Relaxed surfaces of NiPtO3 (R-3)

Miller indices refer to the conventional cell with roughly a = 5.2 Å, c = 13.8 Å. A slab's termination, or an adsorbate's site, needn't be the most stable one. Unless it was free, the lattice is the bulk crystal's, which may come from another functional.

A (01-12) slab (8 Ni, 24 O and 8 Pt atoms), relaxed in r2SCAN+U:
40
Lattice="5.1647 0 0 0 10.9361 0 0 0 20.2984" pbc="T T F"
O 1.884 0.498 5.943
O 1.886 5.965 5.945
O 0.902 3.236 5.962
O 0.901 8.705 5.962
Ni 0.168 1.282 6.346
Pt 2.612 4.166 6.271
Ni 0.168 6.752 6.344
Pt 2.61 9.637 6.275
O 3.702 2.536 6.893
O 4.224 5.236 6.949
O 3.699 8.005 6.893
O 4.223 10.706 6.948
Pt 0.041 3.631 7.704
Ni 2.623 6.485 7.749
Pt 0.039 9.099 7.703
Ni 2.623 1.017 7.75
O 0.821 1.847 8.233
O 0.82 7.315 8.231
O 1.704 4.607 8.289
O 1.703 10.074 8.287
O 3.452 0.863 9.508
O 3.45 6.333 9.508
O 4.335 3.623 9.565
O 4.334 9.09 9.563
Ni 2.532 4.453 10.047
Ni 2.532 9.922 10.046
Pt 5.115 1.839 10.094
Pt 5.115 7.307 10.092
O 0.931 0.233 10.848
O 0.932 5.7 10.848
O 1.454 2.934 10.903
O 1.454 8.402 10.903
Pt 2.543 1.303 11.523
Ni 4.988 4.187 11.452
Pt 2.544 6.77 11.522
Ni 4.986 9.654 11.451
O 4.253 2.233 11.835
O 4.254 7.702 11.833
O 3.272 4.973 11.854
O 3.269 10.441 11.852

A (01-12) slab with OH added as an adsorbate (1 H, 8 Ni, 25 O and 8 Pt atoms, net moment 1 μB), relaxed in r2SCAN+U with the first 12 atoms held:
42
Lattice="5.1647 0 0 0 10.9361 0 0 0 20.2984" pbc="T T F"
O 1.884 0.498 5.943
O 1.886 5.965 5.945
O 0.902 3.236 5.962
O 0.901 8.705 5.962
Ni 0.168 1.282 6.346
Pt 2.612 4.166 6.271
Ni 0.168 6.752 6.344
Pt 2.61 9.637 6.275
O 3.702 2.536 6.893
O 4.224 5.236 6.949
O 3.699 8.005 6.893
O 4.223 10.706 6.948
Pt 0.043 3.629 7.703
Ni 2.627 6.49 7.743
Pt 0.042 9.099 7.703
Ni 2.616 1.024 7.793
O 0.804 1.843 8.221
O 0.826 7.314 8.223
O 1.727 4.59 8.276
O 1.693 10.085 8.295
O 3.452 6.331 9.503
O 3.382 0.928 9.65
O 4.358 3.624 9.568
O 4.347 9.091 9.569
Ni 2.561 4.458 10.025
Ni 2.536 9.886 10.044
Pt 5.138 1.836 10.096
Pt 5.126 7.297 10.089
O 1.541 2.901 10.82
O 0.95 5.685 10.828
O 0.949 0.226 10.853
O 1.471 8.38 10.902
Pt 2.574 1.266 11.525
Ni 5.026 4.164 11.461
Pt 2.553 6.751 11.516
Ni 5.007 9.631 11.469
O 3.29 4.962 11.811
O 4.277 7.69 11.839
O 4.33 2.204 11.87
O 3.297 10.438 11.869
H 0.898 1.557 13.197
O 1.865 1.64 13.277

A (01-12) slab with O added as an adsorbate (8 Ni, 25 O and 8 Pt atoms, net moment 2 μB), relaxed in r2SCAN+U with the first 12 atoms held:
41
Lattice="5.1647 0 0 0 10.9361 0 0 0 20.2984" pbc="T T F"
O 1.884 0.498 5.943
O 1.886 5.965 5.945
O 0.902 3.236 5.962
O 0.901 8.705 5.962
Ni 0.168 1.282 6.346
Pt 2.612 4.166 6.271
Ni 0.168 6.752 6.344
Pt 2.61 9.637 6.275
O 3.702 2.536 6.893
O 4.224 5.236 6.949
O 3.699 8.005 6.893
O 4.223 10.706 6.948
Pt 0.045 3.626 7.703
Pt 0.047 9.104 7.701
Ni 2.618 1.028 7.797
Ni 2.615 6.496 7.769
O 0.802 1.839 8.23
O 0.826 7.322 8.22
O 1.712 4.609 8.285
O 1.724 10.064 8.28
O 4.373 3.608 9.569
O 3.41 6.408 9.636
O 4.385 9.111 9.575
O 3.341 0.947 9.682
Ni 2.558 4.365 10.029
Ni 2.556 9.908 10.046
Pt 5.135 1.82 10.105
Pt 0.007 7.321 10.097
O 1.534 2.867 10.844
O 0.986 5.692 10.824
O 0.979 0.224 10.87
O 1.531 8.378 10.863
Pt 2.628 6.718 11.437
Ni 5.043 4.166 11.465
Ni 5.039 9.628 11.495
Pt 2.573 1.263 11.606
O 3.333 4.936 11.838
O 4.334 2.19 11.874
O 4.341 7.685 11.864
O 3.331 10.43 11.865
O 1.966 1.602 13.263

A (01-12) slab with O added as an adsorbate (8 Ni, 25 O and 8 Pt atoms), relaxed in r2SCAN+U with the first 12 atoms held:
41
Lattice="5.1647 0 0 0 10.9361 0 0 0 20.2984" pbc="T T F"
O 1.884 0.498 5.943
O 1.886 5.965 5.945
O 0.902 3.236 5.962
O 0.901 8.705 5.962
Ni 0.168 1.282 6.346
Pt 2.612 4.166 6.271
Ni 0.168 6.752 6.344
Pt 2.61 9.637 6.275
O 3.702 2.536 6.893
O 4.224 5.236 6.949
O 3.699 8.005 6.893
O 4.223 10.706 6.948
Pt 0.036 3.62 7.702
Ni 2.636 6.49 7.736
Pt 0.046 9.108 7.705
Ni 2.604 1.021 7.813
O 0.843 7.324 8.194
O 0.78 1.825 8.251
O 1.699 4.611 8.265
O 1.686 10.117 8.315
O 4.323 3.604 9.539
O 3.49 6.315 9.483
O 4.368 9.082 9.594
O 3.387 0.85 9.682
Ni 2.559 4.46 9.995
Pt 0.006 7.268 10.047
Pt 5.077 1.833 10.138
Ni 2.555 9.941 10.077
O 1.432 2.979 10.796
O 0.988 5.682 10.798
O 1.527 8.357 10.845
O 0.923 0.271 11.033
Ni 5.021 4.21 11.421
Pt 2.61 6.736 11.502
Ni 5.128 9.474 11.497
Pt 2.47 1.52 11.701
O 3.319 4.962 11.846
O 4.393 7.578 11.84
O 4.264 2.403 11.874
O 3.345 9.912 12.085
O 3.282 0.142 12.754

A (01-12) slab with O added as an adsorbate (8 Ni, 25 O and 8 Pt atoms, net moment 2 μB), relaxed in r2SCAN+U with the first 12 atoms held:
41
Lattice="5.1647 0 0 0 10.9361 0 0 0 20.2984" pbc="T T F"
O 1.884 0.498 5.943
O 1.886 5.965 5.945
O 0.902 3.236 5.962
O 0.901 8.705 5.962
Ni 0.168 1.282 6.346
Pt 2.612 4.166 6.271
Ni 0.168 6.752 6.344
Pt 2.61 9.637 6.275
O 3.702 2.536 6.893
O 4.224 5.236 6.949
O 3.699 8.005 6.893
O 4.223 10.706 6.948
Pt 0.042 3.629 7.702
Ni 2.629 6.49 7.745
Pt 0.044 9.099 7.703
Ni 2.613 1.023 7.796
O 0.801 1.844 8.227
O 0.83 7.315 8.22
O 1.725 4.592 8.274
O 1.694 10.089 8.293
O 3.453 6.335 9.508
O 4.353 3.62 9.567
O 4.362 9.093 9.572
O 3.347 0.954 9.678
Ni 2.56 4.457 10.025
Ni 2.55 9.873 10.04
Pt 5.129 1.835 10.095
Pt 5.134 7.296 10.089
O 1.527 2.906 10.826
O 0.957 5.683 10.823
O 0.971 0.236 10.853
O 1.48 8.374 10.899
Ni 5.026 4.172 11.455
Pt 2.563 6.747 11.514
Ni 5.023 9.628 11.477
Pt 2.564 1.266 11.575
O 3.298 4.957 11.815
O 4.292 7.685 11.846
O 4.313 2.201 11.856
O 3.312 10.423 11.86
O 1.965 1.605 13.23

A (01-12) slab with O2H added as an adsorbate (1 H, 8 Ni, 26 O and 8 Pt atoms, net moment 1.1 μB), relaxed in r2SCAN+U with the first 12 atoms held:
43
Lattice="5.1647 0 0 0 10.9361 0 0 0 20.2984" pbc="T T F"
O 1.884 0.498 5.943
O 1.886 5.965 5.945
O 0.902 3.236 5.962
O 0.901 8.705 5.962
Ni 0.168 1.282 6.346
Pt 2.612 4.166 6.271
Ni 0.168 6.752 6.344
Pt 2.61 9.637 6.275
O 3.702 2.536 6.893
O 4.224 5.236 6.949
O 3.699 8.005 6.893
O 4.223 10.706 6.948
Ni 2.646 1.024 7.735
Pt 0.048 3.628 7.699
Pt 0.04 9.099 7.702
Ni 2.623 6.489 7.783
O 0.844 1.841 8.215
O 1.768 10.028 8.231
O 1.722 4.59 8.277
O 0.791 7.315 8.262
O 3.484 0.856 9.485
O 4.369 3.616 9.563
O 3.377 6.384 9.647
O 4.362 9.089 9.589
Ni 2.562 4.396 10.027
Ni 2.572 9.923 10.023
Pt 5.155 1.829 10.07
Pt 5.135 7.304 10.095
O 1.006 0.235 10.788
O 0.946 5.686 10.83
O 1.489 2.915 10.888
O 1.505 8.386 10.875
Ni 5.068 9.715 11.426
Pt 2.596 1.298 11.51
Ni 5.021 4.145 11.471
Pt 2.538 6.681 11.527
O 4.309 2.203 11.83
O 3.321 10.431 11.811
O 3.286 4.878 11.855
O 4.295 7.656 11.924
H 4.861 7.195 12.624
O 1.987 6.828 13.442
O 0.733 6.755 13.732

A (01-12) slab with O2H added as an adsorbate (1 H, 8 Ni, 26 O and 8 Pt atoms, net moment 1.2 μB), relaxed in r2SCAN+U with the first 12 atoms held:
43
Lattice="5.1647 0 0 0 10.9361 0 0 0 20.2984" pbc="T T F"
O 1.884 0.498 5.943
O 1.886 5.965 5.945
O 0.902 3.236 5.962
O 0.901 8.705 5.962
Ni 0.168 1.282 6.346
Pt 2.612 4.166 6.271
Ni 0.168 6.752 6.344
Pt 2.61 9.637 6.275
O 3.702 2.536 6.893
O 4.224 5.236 6.949
O 3.699 8.005 6.893
O 4.223 10.706 6.948
Ni 2.642 1.021 7.738
Pt 0.048 3.63 7.699
Pt 0.04 9.102 7.703
Ni 2.622 6.49 7.786
O 0.842 1.845 8.216
O 1.717 4.597 8.28
O 0.792 7.318 8.263
O 1.749 10.046 8.252
O 3.478 0.862 9.489
O 4.367 3.622 9.562
O 4.363 9.096 9.588
O 3.375 6.395 9.652
Ni 2.56 4.401 10.03
Ni 2.569 9.928 10.028
Pt 5.152 1.834 10.072
Pt 5.136 7.313 10.099
O 1.002 0.242 10.797
O 0.943 5.696 10.842
O 1.487 2.921 10.889
O 1.506 8.39 10.882
Ni 5.065 9.718 11.429
Pt 2.592 1.304 11.512
Ni 5.018 4.151 11.471
Pt 2.54 6.687 11.533
O 4.307 2.21 11.832
O 3.321 10.44 11.816
O 3.288 4.886 11.861
O 4.295 7.675 11.917
H 4.884 7.269 12.634
O 2.002 6.81 13.453
O 0.754 6.931 13.756

A (01-12) slab with O2H added as an adsorbate (1 H, 8 Ni, 26 O and 8 Pt atoms, net moment 1.1 μB), relaxed in r2SCAN+U with the first 12 atoms held:
43
Lattice="5.1647 0 0 0 10.9361 0 0 0 20.2984" pbc="T T F"
O 1.884 0.498 5.943
O 1.886 5.965 5.945
O 0.902 3.236 5.962
O 0.901 8.705 5.962
Ni 0.168 1.282 6.346
Pt 2.612 4.166 6.271
Ni 0.168 6.752 6.344
Pt 2.61 9.637 6.275
O 3.702 2.536 6.893
O 4.224 5.236 6.949
O 3.699 8.005 6.893
O 4.223 10.706 6.948
Pt 0.043 3.629 7.702
Ni 2.63 6.491 7.745
Pt 0.042 9.098 7.702
Ni 2.614 1.027 7.789
O 0.807 1.845 8.223
O 0.826 7.313 8.227
O 1.73 4.587 8.275
O 1.701 10.077 8.287
O 3.459 6.325 9.501
O 4.355 3.624 9.566
O 4.35 9.088 9.567
O 3.368 0.942 9.666
Ni 2.558 4.461 10.031
Ni 2.538 9.873 10.043
Pt 5.142 1.84 10.096
Pt 5.127 7.296 10.092
O 0.962 0.225 10.834
O 1.524 2.918 10.842
O 0.951 5.689 10.833
O 1.467 8.381 10.907
Pt 2.589 1.265 11.514
Ni 5.02 4.169 11.451
Pt 2.553 6.755 11.523
Ni 5.012 9.642 11.461
O 3.288 4.961 11.824
O 4.275 7.686 11.843
O 4.313 2.212 11.854
O 3.307 10.416 11.875
O 1.847 1.54 13.281
O 2.835 1.325 14.258
H 2.318 1.513 15.056

A (01-12) slab with O2H added as an adsorbate (1 H, 8 Ni, 26 O and 8 Pt atoms, net moment 0.2 μB), relaxed in r2SCAN+U with the first 12 atoms held:
43
Lattice="5.1647 0 0 0 10.9361 0 0 0 20.2984" pbc="T T F"
O 1.884 0.498 5.943
O 1.886 5.965 5.945
O 0.902 3.236 5.962
O 0.901 8.705 5.962
Ni 0.168 1.282 6.346
Pt 2.612 4.166 6.271
Ni 0.168 6.752 6.344
Pt 2.61 9.637 6.275
O 3.702 2.536 6.893
O 4.224 5.236 6.949
O 3.699 8.005 6.893
O 4.223 10.706 6.948
Pt 0.042 3.629 7.702
Ni 2.628 6.488 7.747
Pt 0.043 9.095 7.702
Ni 2.616 1.029 7.784
O 0.807 1.844 8.224
O 0.826 7.312 8.228
O 1.719 4.599 8.275
O 1.721 10.059 8.268
O 3.454 6.331 9.506
O 4.354 3.625 9.565
O 4.351 9.085 9.566
O 3.359 0.951 9.669
Ni 2.555 4.455 10.027
Ni 2.533 9.878 10.037
Pt 5.137 1.842 10.096
Pt 5.126 7.296 10.091
O 0.96 0.228 10.832
O 1.519 2.916 10.836
O 0.948 5.69 10.84
O 1.469 8.379 10.903
Ni 5.013 4.17 11.445
Pt 2.582 1.272 11.515
Pt 2.559 6.752 11.523
Ni 5.016 9.645 11.462
O 3.286 4.959 11.837
O 4.27 7.68 11.841
O 3.306 10.413 11.847
O 4.314 2.218 11.856
O 1.821 1.561 13.272
O 2.784 1.385 14.28
H 2.286 1.723 15.042

A (01-12) slab with O2H added as an adsorbate (1 H, 8 Ni, 26 O and 8 Pt atoms, net moment 1.9 μB), relaxed in r2SCAN+U with the first 12 atoms held:
43
Lattice="5.1647 0 0 0 10.9361 0 0 0 20.2984" pbc="T T F"
O 1.884 0.498 5.943
O 1.886 5.965 5.945
O 0.902 3.236 5.962
O 0.901 8.705 5.962
Ni 0.168 1.282 6.346
Pt 2.612 4.166 6.271
Ni 0.168 6.752 6.344
Pt 2.61 9.637 6.275
O 3.702 2.536 6.893
O 4.224 5.236 6.949
O 3.699 8.005 6.893
O 4.223 10.706 6.948
Pt 0.044 3.629 7.701
Ni 2.623 6.486 7.748
Pt 0.043 9.098 7.707
Ni 2.618 1.019 7.796
O 0.809 1.839 8.22
O 0.82 7.313 8.236
O 1.72 4.601 8.276
O 1.72 10.054 8.285
O 3.456 6.327 9.503
O 4.36 3.62 9.565
O 4.348 9.089 9.578
O 3.362 0.953 9.673
Ni 2.562 4.451 10.026
Pt 5.145 1.839 10.097
Pt 5.121 7.298 10.1
Ni 2.517 9.881 10.064
O 1.528 2.915 10.829
O 0.943 5.686 10.846
O 0.971 0.231 10.851
O 1.461 8.376 10.921
Ni 5.016 4.167 11.45
Pt 2.593 1.282 11.525
Pt 2.553 6.745 11.529
Ni 5.019 9.653 11.474
O 3.291 4.955 11.839
O 4.257 7.678 11.845
O 4.328 2.224 11.856
O 3.322 10.437 11.872
O 1.851 1.608 13.284
O 2.853 1.541 14.266
H 2.391 1.963 15.007

A (01-12) slab with O2H added as an adsorbate (1 H, 8 Ni, 26 O and 8 Pt atoms, net moment 1 μB), relaxed in r2SCAN+U with the first 12 atoms held:
43
Lattice="5.1647 0 0 0 10.9361 0 0 0 20.2984" pbc="T T F"
O 1.884 0.498 5.943
O 1.886 5.965 5.945
O 0.902 3.236 5.962
O 0.901 8.705 5.962
Ni 0.168 1.282 6.346
Pt 2.612 4.166 6.271
Ni 0.168 6.752 6.344
Pt 2.61 9.637 6.275
O 3.702 2.536 6.893
O 4.224 5.236 6.949
O 3.699 8.005 6.893
O 4.223 10.706 6.948
Pt 0.042 3.633 7.7
Pt 0.041 9.094 7.707
Ni 2.629 1.02 7.773
Ni 2.616 6.492 7.775
O 0.818 1.844 8.212
O 0.808 7.312 8.242
O 1.68 4.644 8.281
O 1.719 10.056 8.284
O 3.395 0.894 9.609
O 4.363 3.628 9.572
O 3.443 6.322 9.567
O 4.348 9.087 9.568
Ni 2.563 4.453 10.002
Ni 2.555 9.917 10.046
Pt 5.139 1.829 10.076
Pt 5.114 7.302 10.118
O 0.959 0.227 10.831
O 1.524 2.923 10.816
O 0.95 5.704 10.899
O 1.476 8.4 10.894
Pt 2.579 1.301 11.508
Ni 5.093 4.11 11.476
Ni 5.011 9.654 11.471
Pt 2.522 6.819 11.567
O 4.327 2.217 11.847
O 4.264 7.734 11.86
O 3.301 10.427 11.857
O 3.356 4.975 11.962
H 2.874 4.45 12.626
O 1.895 1.704 13.341
O 1.897 2.952 13.622

A (01-12) slab with O2H added as an adsorbate (1 H, 8 Ni, 26 O and 8 Pt atoms, net moment 3.1 μB), relaxed in r2SCAN+U with the first 12 atoms held:
43
Lattice="5.1647 0 0 0 10.9361 0 0 0 20.2984" pbc="T T F"
O 1.884 0.498 5.943
O 1.886 5.965 5.945
O 0.902 3.236 5.962
O 0.901 8.705 5.962
Ni 0.168 1.282 6.346
Pt 2.612 4.166 6.271
Ni 0.168 6.752 6.344
Pt 2.61 9.637 6.275
O 3.702 2.536 6.893
O 4.224 5.236 6.949
O 3.699 8.005 6.893
O 4.223 10.706 6.948
Pt 0.042 3.629 7.703
Ni 2.626 6.488 7.747
Pt 0.045 9.097 7.706
Ni 2.616 1.016 7.796
O 0.806 1.84 8.225
O 0.824 7.312 8.228
O 1.724 4.594 8.277
O 1.718 10.055 8.289
O 3.463 6.327 9.5
O 4.352 3.622 9.568
O 4.355 9.086 9.574
O 3.363 0.925 9.667
Ni 2.563 4.463 10.028
Pt 5.131 1.837 10.096
Pt 5.129 7.298 10.096
Ni 2.54 9.886 10.065
O 0.969 0.231 10.83
O 1.513 2.919 10.83
O 0.957 5.688 10.836
O 1.467 8.379 10.913
Pt 2.574 1.281 11.521
Ni 5.035 4.167 11.457
Pt 2.56 6.757 11.527
Ni 5.012 9.648 11.468
O 3.307 4.972 11.822
O 4.281 7.691 11.847
O 4.296 2.226 11.852
O 3.314 10.419 11.885
O 1.854 1.41 13.32
O 1.573 2.743 13.695
H 0.839 2.582 14.31

A (01-12) slab with O2H added as an adsorbate (1 H, 8 Ni, 26 O and 8 Pt atoms, net moment 0.1 μB), relaxed in r2SCAN+U with the first 12 atoms held:
43
Lattice="5.1647 0 0 0 10.9361 0 0 0 20.2984" pbc="T T F"
O 1.884 0.498 5.943
O 1.886 5.965 5.945
O 0.902 3.236 5.962
O 0.901 8.705 5.962
Ni 0.168 1.282 6.346
Pt 2.612 4.166 6.271
Ni 0.168 6.752 6.344
Pt 2.61 9.637 6.275
O 3.702 2.536 6.893
O 4.224 5.236 6.949
O 3.699 8.005 6.893
O 4.223 10.706 6.948
Pt 0.043 3.63 7.701
Ni 2.628 6.489 7.747
Pt 0.042 9.097 7.704
Ni 2.614 1.026 7.789
O 0.807 1.845 8.223
O 0.825 7.314 8.232
O 1.719 4.6 8.277
O 1.704 10.075 8.285
O 3.459 6.327 9.503
O 4.357 3.625 9.564
O 4.353 9.089 9.569
O 3.362 0.953 9.667
Ni 2.558 4.455 10.029
Ni 2.535 9.877 10.044
Pt 5.142 1.843 10.096
Pt 5.126 7.298 10.095
O 0.965 0.233 10.839
O 1.522 2.918 10.839
O 0.948 5.691 10.844
O 1.466 8.379 10.911
Ni 5.013 4.172 11.449
Pt 2.59 1.273 11.516
Pt 2.557 6.752 11.529
Ni 5.022 9.651 11.464
O 3.286 4.958 11.839
O 4.266 7.68 11.842
O 4.318 2.22 11.857
O 3.313 10.417 11.857
O 1.862 1.547 13.291
O 2.871 1.404 14.257
H 2.385 1.692 15.045

A (01-12) slab (8 Ni, 24 O and 8 Pt atoms, net moment 0.1 μB), relaxed in r2SCAN+U with the first 12 atoms held:
40
Lattice="5.1647 0 0 0 10.9361 0 0 0 20.2984" pbc="T T F"
O 1.884 0.498 5.943
O 1.886 5.965 5.945
O 0.902 3.236 5.962
O 0.901 8.705 5.962
Ni 0.168 1.282 6.346
Pt 2.612 4.166 6.271
Ni 0.168 6.752 6.344
Pt 2.61 9.637 6.275
O 3.702 2.536 6.893
O 4.224 5.236 6.949
O 3.699 8.005 6.893
O 4.223 10.706 6.948
Pt 0.046 3.632 7.699
Ni 2.631 6.49 7.74
Pt 0.041 9.095 7.704
Ni 2.615 1.026 7.762
O 0.826 1.852 8.22
O 0.823 7.309 8.23
O 1.745 4.581 8.258
O 1.711 10.069 8.286
O 3.45 6.318 9.498
O 3.409 0.933 9.635
O 4.357 3.628 9.568
O 4.346 9.081 9.565
Ni 2.55 4.466 10.027
Ni 2.525 9.83 10.045
Pt 5.16 1.851 10.089
Pt 5.116 7.287 10.092
O 0.973 0.228 10.816
O 1.526 2.915 10.842
O 0.94 5.683 10.835
O 1.45 8.374 10.915
Pt 2.614 1.26 11.433
Ni 5.001 4.174 11.457
Pt 2.542 6.748 11.531
Ni 5.012 9.639 11.458
O 3.262 4.946 11.821
O 4.259 7.668 11.841
O 4.327 2.216 11.856
O 3.306 10.408 11.857

A (01-12) slab with OH added as an adsorbate (1 H, 8 Ni, 25 O and 8 Pt atoms, net moment 1 μB), relaxed in r2SCAN+U with the first 12 atoms held:
42
Lattice="5.1647 0 0 0 10.9361 0 0 0 20.2984" pbc="T T F"
O 1.884 0.498 5.943
O 1.886 5.965 5.945
O 0.902 3.236 5.962
O 0.901 8.705 5.962
Ni 0.168 1.282 6.346
Pt 2.612 4.166 6.271
Ni 0.168 6.752 6.344
Pt 2.61 9.637 6.275
O 3.702 2.536 6.893
O 4.224 5.236 6.949
O 3.699 8.005 6.893
O 4.223 10.706 6.948
Ni 2.651 1.048 7.743
Pt 0.047 3.624 7.714
Pt 0.049 9.089 7.689
Ni 2.624 6.486 7.757
O 1.831 9.975 8.115
O 0.834 1.835 8.246
O 0.839 7.314 8.207
O 1.722 4.588 8.283
O 3.474 0.829 9.498
O 4.394 3.609 9.61
O 3.438 6.379 9.618
O 4.383 9.067 9.571
Ni 2.55 4.322 10.017
Ni 2.588 9.873 9.996
Pt 5.136 1.798 10.105
Pt 0.023 7.29 10.072
O 1.025 5.667 10.728
O 0.957 0.17 10.815
O 1.564 8.326 10.821
O 1.479 2.874 10.914
Pt 2.644 6.673 11.416
Pt 2.564 1.232 11.536
Ni 5.087 4.194 11.52
Ni 5 9.611 11.461
O 4.242 2.108 11.843
O 3.352 4.891 11.814
O 4.347 7.638 11.844
O 3.256 10.379 11.845
O 0.452 4.538 13.221
H 4.829 4.814 13.712

A (01-12) slab with OH added as an adsorbate (1 H, 8 Ni, 25 O and 8 Pt atoms, net moment 0.7 μB), relaxed in r2SCAN+U with the first 12 atoms held:
42
Lattice="5.1647 0 0 0 10.9361 0 0 0 20.2984" pbc="T T F"
O 1.884 0.498 5.943
O 1.886 5.965 5.945
O 0.902 3.236 5.962
O 0.901 8.705 5.962
Ni 0.168 1.282 6.346
Pt 2.612 4.166 6.271
Ni 0.168 6.752 6.344
Pt 2.61 9.637 6.275
O 3.702 2.536 6.893
O 4.224 5.236 6.949
O 3.699 8.005 6.893
O 4.223 10.706 6.948
Ni 2.645 1.054 7.744
Pt 0.052 3.627 7.708
Pt 0.049 9.083 7.69
Ni 2.626 6.484 7.756
O 1.844 9.971 8.11
O 0.844 1.837 8.211
O 0.836 7.309 8.207
O 1.731 4.591 8.265
O 3.41 0.887 9.622
O 4.418 3.607 9.616
O 3.423 6.368 9.625
O 4.385 9.051 9.568
Ni 2.563 4.321 10.002
Ni 2.581 9.786 9.994
Pt 0.015 1.802 10.087
Pt 0.016 7.266 10.077
O 0.998 0.146 10.745
O 1.016 5.645 10.74
O 1.543 2.836 10.839
O 1.549 8.303 10.837
Pt 2.629 1.182 11.417
Pt 2.636 6.645 11.43
Ni 5.076 4.158 11.534
Ni 5.044 9.588 11.457
O 3.334 4.864 11.807
O 4.345 7.608 11.848
O 3.319 10.332 11.815
O 4.338 2.1 11.854
O 0.439 4.53 13.235
H 4.8 4.692 13.746

A (01-12) slab with OH added as an adsorbate (1 H, 8 Ni, 25 O and 8 Pt atoms, net moment 0.9 μB), relaxed in r2SCAN+U with the first 12 atoms held:
42
Lattice="5.1647 0 0 0 10.9361 0 0 0 20.2984" pbc="T T F"
O 1.884 0.498 5.943
O 1.886 5.965 5.945
O 0.902 3.236 5.962
O 0.901 8.705 5.962
Ni 0.168 1.282 6.346
Pt 2.612 4.166 6.271
Ni 0.168 6.752 6.344
Pt 2.61 9.637 6.275
O 3.702 2.536 6.893
O 4.224 5.236 6.949
O 3.699 8.005 6.893
O 4.223 10.706 6.948
Ni 2.645 1.058 7.738
Pt 0.051 3.636 7.709
Ni 2.631 6.466 7.748
Pt 0.048 9.079 7.689
O 1.84 9.963 8.118
O 0.847 1.847 8.219
O 0.834 7.301 8.215
O 1.704 4.626 8.283
O 3.476 6.299 9.49
O 3.422 0.898 9.613
O 4.406 3.614 9.629
O 4.374 9.047 9.561
Ni 2.575 4.392 10.012
Ni 2.572 9.79 10.012
Pt 0.021 1.822 10.085
Pt 5.132 7.254 10.081
O 1.016 0.162 10.744
O 1.552 2.866 10.828
O 0.947 5.653 10.809
O 1.493 8.317 10.904
Pt 2.637 1.22 11.408
Ni 5.057 4.161 11.535
Pt 2.558 6.688 11.537
Ni 5.047 9.596 11.454
O 3.306 4.952 11.84
O 4.271 7.635 11.83
O 3.337 10.366 11.808
O 4.342 2.157 11.851
O 0.475 4.462 13.23
H 4.879 4.8 13.722

A (01-12) slab with OH added as an adsorbate (1 H, 8 Ni, 25 O and 8 Pt atoms, net moment 1 μB), relaxed in r2SCAN+U with the first 12 atoms held:
42
Lattice="5.1647 0 0 0 10.9361 0 0 0 20.2984" pbc="T T F"
O 1.884 0.498 5.943
O 1.886 5.965 5.945
O 0.902 3.236 5.962
O 0.901 8.705 5.962
Ni 0.168 1.282 6.346
Pt 2.612 4.166 6.271
Ni 0.168 6.752 6.344
Pt 2.61 9.637 6.275
O 3.702 2.536 6.893
O 4.224 5.236 6.949
O 3.699 8.005 6.893
O 4.223 10.706 6.948
Ni 2.652 1.042 7.736
Pt 0.058 3.609 7.696
Ni 2.655 6.512 7.726
Pt 0.051 9.08 7.688
O 1.855 4.49 8.096
O 1.848 9.961 8.105
O 0.851 1.827 8.203
O 0.852 7.298 8.192
O 3.419 0.862 9.618
O 4.423 3.573 9.608
O 3.432 6.34 9.587
O 4.389 9.031 9.571
Ni 2.597 4.286 9.949
Pt 0.023 7.245 10.049
Ni 2.583 9.769 9.991
Pt 0.026 1.773 10.077
O 1.04 5.6 10.636
O 1.009 0.123 10.741
O 1.559 2.822 10.802
O 1.552 8.274 10.818
Pt 2.64 1.163 11.413
Pt 2.64 6.608 11.387
Ni 5.093 4.144 11.481
Ni 5.047 9.567 11.451
O 4.354 2.076 11.848
O 3.345 4.831 11.756
O 4.345 7.565 11.826
O 3.323 10.311 11.817
O 0.494 4.589 13.148
H 4.874 4.833 13.656

A (01-12) slab with O added as an adsorbate (8 Ni, 25 O and 8 Pt atoms), relaxed in r2SCAN+U with the first 12 atoms held:
41
Lattice="5.1647 0 0 0 10.9361 0 0 0 20.2984" pbc="T T F"
O 1.884 0.498 5.943
O 1.886 5.965 5.945
O 0.902 3.236 5.962
O 0.901 8.705 5.962
Ni 0.168 1.282 6.346
Pt 2.612 4.166 6.271
Ni 0.168 6.752 6.344
Pt 2.61 9.637 6.275
O 3.702 2.536 6.893
O 4.224 5.236 6.949
O 3.699 8.005 6.893
O 4.223 10.706 6.948
Ni 2.624 1.015 7.749
Pt 0.044 3.632 7.709
Ni 2.629 6.484 7.739
Pt 0.041 9.101 7.702
O 0.825 1.849 8.238
O 0.83 7.318 8.224
O 1.717 4.599 8.271
O 1.707 10.074 8.284
O 3.448 0.863 9.509
O 3.451 6.34 9.501
O 4.364 3.634 9.602
O 4.341 9.087 9.57
Ni 2.536 4.428 10.011
Ni 2.531 9.905 10.044
Pt 5.115 1.83 10.097
Pt 5.127 7.3 10.079
O 0.96 5.69 10.765
O 0.926 0.218 10.855
O 1.454 2.923 10.891
O 1.47 8.368 10.901
Pt 2.54 1.287 11.531
Ni 5.032 4.186 11.526
Pt 2.563 6.723 11.492
Ni 4.984 9.64 11.465
O 4.243 2.178 11.835
O 3.272 4.923 11.791
O 4.258 7.674 11.818
O 3.253 10.427 11.845
O 0.391 4.515 13.154

A (01-12) slab with O added as an adsorbate (8 Ni, 25 O and 8 Pt atoms, net moment 2.1 μB), relaxed in r2SCAN+U with the first 12 atoms held:
41
Lattice="5.1647 0 0 0 10.9361 0 0 0 20.2984" pbc="T T F"
O 1.884 0.498 5.943
O 1.886 5.965 5.945
O 0.902 3.236 5.962
O 0.901 8.705 5.962
Ni 0.168 1.282 6.346
Pt 2.612 4.166 6.271
Ni 0.168 6.752 6.344
Pt 2.61 9.637 6.275
O 3.702 2.536 6.893
O 4.224 5.236 6.949
O 3.699 8.005 6.893
O 4.223 10.706 6.948
Ni 2.626 1.015 7.747
Pt 0.045 3.631 7.709
Ni 2.626 6.484 7.741
Pt 0.04 9.1 7.701
O 0.826 1.848 8.235
O 0.825 7.316 8.224
O 1.719 4.598 8.272
O 1.71 10.066 8.283
O 3.449 0.863 9.506
O 3.445 6.344 9.502
O 4.363 3.635 9.605
O 4.336 9.088 9.568
Ni 2.537 4.425 10.016
Ni 2.528 9.908 10.044
Pt 5.118 1.834 10.098
Pt 5.119 7.302 10.08
O 0.927 0.214 10.843
O 0.951 5.686 10.766
O 1.47 2.91 10.881
O 1.462 8.375 10.901
Pt 2.545 1.286 11.521
Ni 5.019 4.221 11.509
Pt 2.553 6.734 11.497
Ni 4.983 9.637 11.462
O 4.248 2.185 11.836
O 3.262 4.93 11.797
O 4.255 7.68 11.822
O 3.252 10.42 11.844
O 0.394 4.654 13.148
